Relaxed crystal structures

MnTa2O6 (P42/mnm), relaxed in r2SCAN:
{"group": "P4_2/mnm", "cell": {"a": 4.771, "c": 9.296}, "sites": [["Ta", "4e", 0, 0, 0.3325], ["Mn", "2a", 0, 0, 0], ["O", "4f", 0.3138, 0.3138, 0], ["O", "8j", 0.2936, 0.2936, 0.3194]]}

Sr2TiO4 (I4/mmm), relaxed in r2SCAN:
{"group": "I4/mmm", "cell": {"a": 3.888, "c": 12.586}, "sites": [["Sr", "4e", 0, 0, 0.3547], ["Ti", "2a", 0, 0, 0], ["O", "4c", 0, 0.5, 0], ["O", "4e", 0, 0, 0.1579]]}

SrO (Fm-3m), relaxed in r2SCAN:
{"group": "Fm-3m", "cell": {"a": 5.16}, "sites": [["Sr", "4a", 0, 0, 0], ["O", "4b", 0.5, 0.5, 0.5]]}
